Relaxed structures: YScIr

Films of YScIr with (001) faces were cut to different thicknesses. Each has the bulk's composition, and bare surfaces. Indices refer to the conventional cell of the ordered crystal (Pnma). The in-plane lattice was held at the bulk's, and all atoms relaxed.

The (001) surface of YScIr (Pnma), 4.3 Å film, relaxed in r2SCAN:
6
Lattice="7.1148 0 0 0 4.1822 0 0 0 15.9699" pbc="T T F"
Y 4.143 3.137 6.666
Sc 0.601 1.046 6.856
Ir 5.397 1.046 7.996
Ir 1.717 3.137 7.974
Sc 6.514 3.137 9.114
Y 2.972 1.046 9.304

The (001) surface of YScIr (Pnma), 4.3 Å film, relaxed in PBEsol:
6
Lattice="7.018 0 0 0 4.2472 0 0 0 15.9699" pbc="T T F"
Y 4.11 3.185 6.699
Sc 0.594 1.062 6.873
Ir 5.324 1.062 8.009
Ir 1.694 3.185 7.96
Sc 6.424 3.185 9.097
Y 2.908 1.062 9.271

The (001) surface of YScIr (Pnma), 8.6 Å film, relaxed in r2SCAN:
12
Lattice="7.1148 0 0 0 4.1822 0 0 0 20.2454" pbc="T T F"
Y 3.694 3.137 6.474
Sc 0.884 1.046 7.257
Ir 5.353 1.046 7.342
Ir 1.719 3.137 8.659
Sc 6.111 3.137 8.722
Y 3.584 1.046 9.389
Y 0.026 1.046 10.856
Sc 2.553 3.137 11.523
Ir 5.276 3.137 11.586
Ir 1.795 1.046 12.904
Sc 4.442 1.046 12.988
Y 0.137 3.137 13.771

The (001) surface of YScIr (Pnma), 8.6 Å film, relaxed in PBEsol:
12
Lattice="7.018 0 0 0 4.2472 0 0 0 20.2454" pbc="T T F"
Y 3.641 3.185 6.58
Sc 0.876 1.062 7.325
Ir 5.28 1.062 7.418
Ir 1.703 3.185 8.694
Sc 6.024 3.185 8.77
Y 3.531 1.062 9.435
Y 0.022 1.062 10.81
Sc 2.515 3.185 11.476
Ir 5.212 3.185 11.551
Ir 1.771 1.062 12.827
Sc 4.385 1.062 12.921
Y 0.132 3.185 13.665

The (001) surface of YScIr (Pnma), 17.1 Å film, relaxed in r2SCAN:
24
Lattice="7.1148 0 0 0 4.1822 0 0 0 28.7963" pbc="T T F"
Y 3.678 3.137 6.305
Sc 0.899 1.046 7.103
Ir 5.33 1.046 7.162
Ir 1.707 3.137 8.526
Sc 6.123 3.137 8.509
Y 3.572 1.046 9.265
Y 0.102 1.046 10.674
Ir 5.275 3.137 11.308
Sc 2.551 3.137 11.599
Sc 4.554 1.046 12.765
Ir 1.865 1.046 13.081
Y 7.032 3.137 13.713
Y 3.475 3.137 15.083
Ir 5.423 1.046 15.716
Sc 0.996 1.046 16.032
Sc 6.108 3.137 17.197
Ir 1.718 3.137 17.488
Y 3.66 1.046 18.122
Y 0.014 1.046 19.532
Sc 2.566 3.137 20.287
Ir 5.264 3.137 20.27
Ir 1.773 1.046 21.634
Sc 4.456 1.046 21.693
Y 0.121 3.137 22.491

The (001) surface of YScIr (Pnma), 17.1 Å film, relaxed in PBEsol:
24
Lattice="7.018 0 0 0 4.2472 0 0 0 28.7963" pbc="T T F"
Y 3.664 3.185 6.565
Sc 0.924 1.062 7.335
Ir 5.295 1.062 7.396
Ir 1.727 3.185 8.722
Sc 6.074 3.185 8.707
Y 3.558 1.062 9.458
Y 0.083 1.062 10.795
Ir 5.176 3.185 11.42
Sc 2.474 3.185 11.659
Sc 4.457 1.062 12.847
Ir 1.795 1.062 13.121
Y 6.883 3.185 13.744
Y 3.374 3.185 15.052
Ir 5.304 1.062 15.675
Sc 0.948 1.062 15.95
Sc 5.983 3.185 17.138
Ir 1.667 3.185 17.376
Y 3.592 1.062 18.001
Y 0.049 1.062 19.338
Sc 2.565 3.185 20.089
Ir 5.236 3.185 20.074
Ir 1.786 1.062 21.4
Sc 4.433 1.062 21.461
Y 0.155 3.185 22.232
